Relaxed surfaces of S2AgGa (I-42d)

Miller indices refer to the conventional cell with roughly a = 5.7 Å, c = 10.3 Å. A slab's termination, or an adsorbate's site, needn't be the most stable one. Unless it was free, the lattice is the bulk crystal's, which may come from another functional.

A (001) slab (6 Ag, 6 Ga and 12 S atoms), relaxed in r2SCAN+rVV10:
24
Lattice="5.7345 0 0 0 5.7345 0 0 0 29.878" pbc="T T F"
S 2.12 1.675 6.95
Ag 0.171 2.071 8.28
Ga 2.484 0.494 8.677
S 1.304 4.551 9.628
S 4.261 1.286 9.877
Ag 2.75 3.055 11.035
Ga 5.703 5.698 11.083
S 1.222 1.431 12.324
S 4.502 4.292 12.397
Ga 5.723 2.821 13.644
Ag 2.805 5.723 13.659
S 4.301 1.601 14.939
S 1.434 4.025 14.939
Ga 2.878 2.821 16.234
Ag 0.062 5.723 16.219
S 4.1 4.292 17.481
S 1.645 1.431 17.554
Ag 0.118 3.055 18.843
Ga 2.899 5.698 18.795
S 4.341 1.286 20.001
S 1.563 4.551 20.25
Ga 0.384 0.494 21.201
Ag 2.696 2.071 21.598
S 0.747 1.675 22.928

A (101) slab (6 Ag, 6 Ga and 12 S atoms), relaxed in r2SCAN+rVV10 with the first 8 atoms held:
24
Lattice="5.7345 0 0 -2.8672 5.9025 0 0 0 28.6193" pbc="T T F"
S 1.434 0.325 12.212
Ga 0 4.51 12.648
S -1.215 2.686 13.274
Ga 0 0.862 13.901
S 1.434 5.047 14.336
Ag 2.867 3.117 15.154
S 1.215 1.293 15.78
Ag 0 5.372 16.407
S 1.514 3.076 7.264
S -1.259 5.337 8.055
Ga 2.548 1.435 8.262
Ga 0.016 3.634 8.834
S 4.432 1.782 9.383
Ag -2.71 5.671 10.086
S 1.186 4.051 10.767
Ag 2.897 2.252 11.341
S -1.444 3.454 17.233
Ga -0.005 1.747 17.651
S 1.672 5.805 18.286
Ga 2.947 4.027 19.017
S 1.538 2.199 19.296
Ag -0.257 5.864 19.838
Ag -0.149 3.149 20.642
S -2.002 4.531 21.047

A (102) slab (12 Ag, 12 Ga and 24 S atoms), relaxed in r2SCAN+rVV10:
48
Lattice="5.7345 0 0 0 15.4276 0 0 0 24.2817" pbc="T T F"
S 4.332 2.094 6.843
S 4.66 5.714 7.09
S 3.939 13.342 7.145
S 4.326 9.339 7.543
Ag 5.244 15.38 7.7
Ga 5.373 3.692 7.807
Ag 5.481 11.658 7.949
Ga 5.473 7.54 8.063
Ag 3.106 1.611 8.994
Ag 3.081 5.399 9.062
Ga 2.964 13.311 9.11
S 1.633 7.524 9.19
S 1.296 3.582 9.305
Ga 2.915 9.473 9.325
S 1.462 15.078 9.314
S 1.708 11.357 9.366
S 4.263 13.334 11.037
Ga 0.058 15.016 11.103
S 4.551 1.531 11.152
Ag 0.074 7.323 11.18
S 4.135 9.209 11.236
Ag 5.673 11.26 11.208
Ga 0.09 3.402 11.251
S 4.389 5.192 11.263
S 1.522 3.435 13.019
Ga 2.958 5.225 13.031
S 1.268 14.845 13.045
Ag 2.941 1.304 13.101
S 1.684 7.096 13.13
Ag 2.805 12.795 13.074
Ga 2.925 9.039 13.179
S 1.396 10.72 13.244
S 4.575 12.697 14.915
S 4.164 5.045 14.977
S 4.329 8.976 14.967
Ga 0.048 14.582 14.957
S 4.5 1.103 15.092
Ag 0.214 3.228 15.219
Ga 0.096 10.744 15.172
Ag 0.239 7.016 15.287
Ga 2.606 1.087 16.219
Ag 2.614 12.396 16.332
Ga 2.506 4.935 16.475
Ag 2.377 8.674 16.582
S 1.459 14.715 16.739
S 1.072 10.713 17.136
S 1.793 2.913 17.192
S 1.465 6.533 17.439

A (110) slab (6 Ag, 6 Ga and 12 S atoms), relaxed in r2SCAN+rVV10:
24
Lattice="6.5621 0 0 -1.5508 6.3762 0 0 0 24.8471" pbc="T T F"
S 2.92 5.629 6.806
S 0.085 2.276 7.488
Ag 2.321 3.481 7.841
Ga 6.155 0.107 7.856
Ag 1.975 6.254 9.044
S -0.513 5.475 9.251
Ga -0.737 3.195 9.389
S 3.691 2.403 9.645
S 0.376 2.484 11.263
Ag 5.018 6.341 11.44
Ga 2.546 3.156 11.477
S 2.64 5.442 11.462
S 3.415 2.254 13.385
Ag 5.793 3.153 13.408
Ga 1.77 6.344 13.37
S -0.399 5.672 13.584
S 2.916 5.592 15.202
Ga 0.039 0.007 15.458
S 0.263 2.287 15.596
Ag 2.75 3.066 15.804
Ag 3.097 0.293 17.006
Ga 5.379 3.295 16.992
S -0.69 5.464 17.359
S 3.696 2.441 18.041
